Relaxed structures: P63/m PrBr3(10-11) on Pnma CsPbBr3(010)

2 cells of PrBr3(10-11) on 2 of CsPbBr3(010), with [1-210] along [001]; the film is strained by +3.0% and +0.1% in the plane and −0.8% along its normal. The learned potential PET-MAD placed the film on the substrate, for up to three pairs of terminations. DFT then relaxed up to 6 Å on each side of the interface, with the rest of the substrate held and the rest of the film rigid, and the same atoms of each slab alone.

The interface (108 Br, 16 Cs, 16 Pb and 20 Pr atoms), relaxed in r2SCAN+rVV10:
160
Lattice="7.9385 0 0 0 16.858 0 0 0 56" pbc="T T F"
Br 0.334 0.029 7.271
Br 3.622 4.257 7.276
Br 0.334 8.458 7.271
Br 3.622 12.686 7.276
Cs 7.91 3.66 7.558
Cs 4.011 7.874 7.558
Cs 7.91 12.089 7.558
Cs 4.011 16.303 7.558
Br 5.485 1.664 9.877
Br 6.424 5.88 9.88
Br 5.485 10.093 9.877
Br 6.424 14.309 9.88
Pb 3.96 4.213 10.198
Pb 0.011 8.424 10.194
Pb 3.96 12.642 10.198
Pb 0.011 16.853 10.194
Br 1.503 2.573 10.667
Br 2.468 6.785 10.667
Br 1.503 11.002 10.667
Br 2.468 15.214 10.667
Cs 3.791 0.582 13.229
Br 4.482 4.184 13.229
Cs 0.179 4.796 13.229
Br 7.426 8.398 13.229
Cs 3.791 9.011 13.229
Br 4.482 12.613 13.229
Cs 0.179 13.225 13.229
Br 7.426 16.827 13.229
Br 1.507 2.561 15.761
Br 2.463 6.776 15.761
Br 1.507 10.99 15.761
Br 2.463 15.204 15.761
Pb 0 0 16.169
Pb 3.969 4.215 16.169
Pb 0 8.429 16.169
Pb 3.969 12.643 16.169
Br 5.476 1.653 16.577
Br 6.432 5.868 16.577
Br 5.476 10.083 16.577
Br 6.432 14.297 16.577
Br 0.513 0.031 19.108
Cs 7.76 3.633 19.108
Br 3.457 4.245 19.108
Cs 4.148 7.847 19.108
Br 0.513 8.46 19.108
Cs 7.76 12.062 19.108
Br 3.457 12.674 19.108
Cs 4.148 16.276 19.108
Br 5.476 1.653 21.639
Br 6.432 5.868 21.639
Br 5.476 10.083 21.639
Br 6.432 14.297 21.639
Pb 0 0 22.047
Pb 3.969 4.215 22.047
Pb 0 8.429 22.047
Pb 3.969 12.643 22.047
Br 1.507 2.561 22.455
Br 2.463 6.776 22.455
Br 1.507 10.99 22.455
Br 2.463 15.204 22.455
Cs 3.811 0.504 24.96
Br 4.084 4.218 25.017
Cs 3.862 8.976 24.996
Br 7.514 9.106 24.975
Br 4.593 12.653 25.029
Cs 0.251 13.033 25.002
Cs 7.827 4.441 25.067
Br 7.423 16.635 25.086
Br 2.019 6.571 27.069
Br 5.868 6.638 27.306
Br 2.188 15.058 27.316
Br 5.857 2.24 27.511
Br 1.849 2.303 27.457
Br 2.022 11.01 27.543
Pb 0.088 8.584 27.795
Pb 3.932 4.462 27.877
Pb 7.867 0.209 27.99
Pb 4.044 12.963 28.023
Br 5.951 10.582 28.906
Br 6.575 14.615 29.463
Br 3.568 0.033 30.319
Br 1.493 4.47 30.441
Br 7.369 7.615 30.596
Br 6.973 1.316 30.983
Br 2.672 9.232 30.964
Br 3.861 12.738 31.014
Pr 5.458 9.96 31.733
Pr 1.756 1.692 31.899
Pr 5.519 15.221 32.141
Pr 1.675 6.793 32.399
Br 0.829 15.585 32.511
Br 4.721 7.022 32.614
Br 6.779 12.483 33.07
Br 3.013 4.024 33.416
Br 7.691 8.993 33.726
Br 3.85 0.526 33.78
Br 7.519 5.327 34.008
Br 3.531 13.845 34.145
Br 0.358 1.798 34.527
Br 4.275 10.224 34.491
Br 6.487 15.563 35.15
Br 2.457 7.214 35.298
Pr 1.641 15.976 35.417
Pr 5.607 7.573 35.456
Pr 1.645 4.352 36.048
Pr 5.614 12.781 36.048
Br 4.767 4.682 36.236
Br 0.798 13.111 36.236
Br 2.896 1.646 36.985
Br 6.865 10.075 36.985
Br 7.707 6.535 37.423
Br 3.737 14.964 37.423
Br 7.486 2.922 37.765
Br 3.517 11.351 37.765
Br 4.359 7.812 38.202
Br 0.389 16.241 38.202
Br 2.483 4.774 38.954
Br 6.453 13.203 38.954
Pr 5.606 5.106 39.142
Pr 1.637 13.536 39.142
Pr 1.645 1.868 39.75
Pr 5.614 10.297 39.75
Br 4.767 2.198 39.938
Br 0.798 10.627 39.938
Br 6.865 7.591 40.687
Br 2.896 16.02 40.687
Br 7.707 4.051 41.125
Br 3.737 12.48 41.125
Br 7.486 0.438 41.467
Br 3.517 8.867 41.467
Br 4.359 5.328 41.904
Br 0.389 13.757 41.904
Br 2.483 2.29 42.656
Br 6.453 10.719 42.656
Pr 5.606 2.623 42.844
Pr 1.637 11.052 42.844
Pr 5.619 7.832 43.478
Pr 1.649 16.261 43.478
Br 0.804 8.174 43.687
Br 4.773 16.603 43.687
Br 6.925 5.125 44.397
Br 2.956 13.553 44.397
Br 7.671 1.535 44.933
Br 3.702 9.964 44.933
Br 3.474 6.353 45.164
Br 7.443 14.782 45.164
Br 4.314 2.838 45.6
Br 0.345 11.267 45.6
Br 6.484 8.221 46.407
Br 2.515 16.65 46.407
Pr 1.673 8.404 46.671
Pr 5.642 16.833 46.671
Pr 5.633 5.203 47.094
Pr 1.664 13.632 47.094
Br 0.475 5.801 47.958
Br 4.444 14.23 47.958
Br 6.113 2.4 48.477
Br 2.144 10.829 48.477
Br 3.79 7.021 48.614
Br 7.759 15.45 48.614

The strained slab of P63/m PrBr3(10-11) alone (60 Br and 20 Pr atoms), relaxed in r2SCAN+rVV10:
80
Lattice="7.9385 0 0 0 16.858 0 0 0 32" pbc="T T F"
Br 7.434 8.296 6.933
Br 3.465 16.724 6.933
Br 1.111 4.454 7.091
Br 5.08 12.884 7.09
Br 6.788 1.078 7.648
Br 2.82 9.507 7.649
Pr 1.631 1.642 8.423
Pr 5.601 10.071 8.423
Pr 1.623 6.881 8.841
Pr 5.592 15.31 8.84
Br 4.743 7.037 9.082
Br 0.773 15.466 9.082
Br 2.965 3.982 9.905
Br 6.935 12.411 9.906
Br 3.777 0.492 10.34
Br 7.746 8.921 10.341
Br 7.532 5.325 10.546
Br 3.562 13.754 10.546
Br 0.342 1.729 11.087
Br 4.311 10.158 11.087
Br 2.486 7.13 11.78
Br 6.455 15.559 11.78
Pr 5.609 7.464 11.982
Pr 1.64 15.893 11.982
Pr 1.652 4.274 12.601
Pr 5.622 12.703 12.601
Br 4.774 4.604 12.789
Br 0.805 13.033 12.789
Br 2.903 1.568 13.538
Br 6.873 9.997 13.538
Br 7.714 6.457 13.976
Br 3.744 14.886 13.976
Br 7.493 2.844 14.318
Br 3.524 11.273 14.318
Br 4.366 7.734 14.755
Br 0.396 16.163 14.755
Br 2.49 4.696 15.507
Br 6.46 13.125 15.507
Pr 5.613 5.028 15.695
Pr 1.644 13.457 15.695
Pr 1.652 1.79 16.303
Pr 5.622 10.219 16.303
Br 4.774 2.12 16.491
Br 0.805 10.549 16.491
Br 6.873 7.513 17.24
Br 2.903 15.942 17.24
Br 7.714 3.973 17.678
Br 3.744 12.402 17.678
Br 7.493 0.36 18.02
Br 3.524 8.789 18.02
Br 4.366 5.25 18.457
Br 0.396 13.679 18.457
Br 2.49 2.212 19.209
Br 6.46 10.641 19.209
Pr 5.613 2.544 19.397
Pr 1.644 10.973 19.397
Pr 5.626 7.753 20.031
Pr 1.657 16.183 20.031
Br 0.811 8.096 20.24
Br 4.78 16.525 20.24
Br 6.932 5.046 20.951
Br 2.963 13.475 20.951
Br 7.678 1.457 21.486
Br 3.709 9.886 21.486
Br 3.481 6.275 21.717
Br 7.45 14.704 21.717
Br 4.321 2.76 22.153
Br 0.352 11.188 22.153
Br 6.491 8.143 22.96
Br 2.522 16.572 22.96
Pr 1.68 8.326 23.224
Pr 5.649 16.755 23.224
Pr 5.641 5.125 23.647
Pr 1.671 13.554 23.647
Br 0.482 5.723 24.511
Br 4.451 14.152 24.511
Br 6.12 2.322 25.03
Br 2.151 10.751 25.03
Br 3.797 6.943 25.167
Br 7.766 15.372 25.167

The interface (108 Br, 16 Cs, 16 Pb and 20 Pr atoms), relaxed in r2SCAN+rVV10:
160
Lattice="7.9385 0 0 0 16.858 0 0 0 56" pbc="T T F"
Br 1.505 2.503 7.307
Br 2.477 6.724 7.308
Br 1.505 10.932 7.307
Br 2.477 15.153 7.308
Pb 3.928 4.142 7.53
Pb 0.044 8.354 7.53
Pb 3.928 12.571 7.53
Pb 0.044 16.783 7.53
Br 5.606 1.722 8.089
Br 6.309 5.936 8.095
Br 5.606 10.151 8.089
Br 6.309 14.365 8.095
Br 0.515 0.004 10.356
Cs 7.768 3.653 10.406
Br 3.457 4.221 10.36
Cs 4.153 7.87 10.405
Br 0.515 8.433 10.356
Cs 7.768 12.082 10.406
Br 3.457 12.65 10.36
Cs 4.153 16.299 10.405
Br 5.476 1.653 12.952
Br 6.432 5.868 12.952
Br 5.476 10.083 12.952
Br 6.432 14.297 12.952
Pb 0 0 13.361
Pb 3.969 4.215 13.361
Pb 0 8.429 13.361
Pb 3.969 12.643 13.361
Br 1.507 2.561 13.769
Br 2.463 6.776 13.769
Br 1.507 10.99 13.769
Br 2.463 15.204 13.769
Cs 3.791 0.582 16.3
Br 4.482 4.184 16.3
Cs 0.179 4.796 16.3
Br 7.426 8.398 16.3
Cs 3.791 9.011 16.3
Br 4.482 12.613 16.3
Cs 0.179 13.225 16.3
Br 7.426 16.827 16.3
Br 1.507 2.561 18.831
Br 2.463 6.776 18.831
Br 1.507 10.99 18.831
Br 2.463 15.204 18.831
Pb 0 0 19.239
Pb 3.969 4.215 19.239
Pb 0 8.429 19.239
Pb 3.969 12.643 19.239
Br 5.476 1.653 19.647
Br 6.432 5.868 19.647
Br 5.476 10.083 19.647
Br 6.432 14.297 19.647
Br 0.513 0.031 22.178
Cs 7.76 3.633 22.178
Br 3.457 4.245 22.178
Cs 4.148 7.847 22.178
Br 0.513 8.46 22.178
Cs 7.76 12.062 22.178
Br 3.457 12.674 22.178
Cs 4.148 16.276 22.178
Br 6.291 14.489 24.633
Br 6.405 5.766 24.703
Br 5.595 10.109 24.679
Br 5.43 1.631 24.87
Pb 3.923 4.213 25.047
Pb 4 12.612 25.105
Br 2.339 15.082 25.107
Pb 0.071 0.086 25.179
Br 1.416 2.698 25.335
Pb 7.902 8.316 25.274
Br 1.56 10.877 25.417
Br 2.506 6.71 25.665
Cs 0.136 13.348 27.492
Cs 4.115 16.606 27.735
Cs 3.854 9.342 27.803
Br 7.213 8.041 28.042
Br 4.34 12.985 27.963
Cs 0.064 4.526 28.113
Br 0.454 0.057 28.178
Br 3.78 3.868 28.967
Br 1.116 10.972 29.867
Br 5.762 1.28 30.427
Br 2.734 7.231 30.411
Br 6.749 14.515 30.669
Br 4.658 11.154 31.171
Br 0.871 2.84 31.349
Pr 3.788 3.096 31.725
Pr 7.435 11.878 31.906
Pr 7.755 0.073 32.279
Br 2.931 0.221 32.432
Pr 3.902 8.611 32.504
Br 6.943 8.772 32.502
Br 4.97 5.682 33.092
Br 1.087 14.12 33.28
Br 1.871 10.606 33.625
Br 5.935 2.15 33.763
Br 5.704 15.439 34.043
Br 1.755 7.003 34.074
Br 2.563 3.391 34.525
Br 6.394 11.819 34.664
Br 0.705 0.375 35.21
Pr 3.811 0.732 35.425
Br 4.682 8.797 35.376
Pr 7.809 9.147 35.424
Pr 3.826 5.946 36.041
Pr 7.795 14.375 36.041
Br 6.948 6.276 36.23
Br 2.979 14.705 36.23
Br 5.077 3.24 36.979
Br 1.108 11.669 36.979
Br 1.949 8.129 37.417
Br 5.918 16.558 37.417
Br 1.728 4.516 37.758
Br 5.697 12.945 37.758
Br 2.57 0.977 38.195
Br 6.539 9.406 38.195
Br 4.664 6.368 38.947
Br 0.695 14.797 38.947
Pr 7.786 6.7 39.135
Pr 3.817 15.13 39.135
Pr 3.826 3.462 39.743
Pr 7.795 11.891 39.743
Br 6.948 3.792 39.932
Br 2.979 12.221 39.932
Br 5.077 0.756 40.681
Br 1.108 9.185 40.681
Br 1.949 5.645 41.119
Br 5.918 14.074 41.119
Br 1.728 2.032 41.46
Br 5.697 10.461 41.46
Br 6.539 6.922 41.897
Br 2.57 15.351 41.897
Br 4.664 3.884 42.65
Br 0.695 12.313 42.65
Pr 7.786 4.217 42.837
Pr 3.817 12.646 42.837
Pr 3.83 0.997 43.471
Pr 7.799 9.425 43.471
Br 6.954 1.339 43.68
Br 2.984 9.768 43.68
Br 1.167 6.718 44.391
Br 5.136 15.148 44.391
Br 1.913 3.129 44.926
Br 5.883 11.558 44.926
Br 5.655 7.947 45.157
Br 1.685 16.376 45.157
Br 6.495 4.431 45.593
Br 2.525 12.861 45.593
Br 4.695 1.386 46.401
Br 0.726 9.815 46.401
Pr 7.823 1.569 46.664
Pr 3.854 9.998 46.664
Pr 7.814 6.797 47.087
Pr 3.845 15.226 47.087
Br 2.655 7.394 47.951
Br 6.625 15.823 47.951
Br 0.355 3.994 48.47
Br 4.325 12.423 48.47
Br 2.001 0.186 48.608
Br 5.97 8.615 48.608
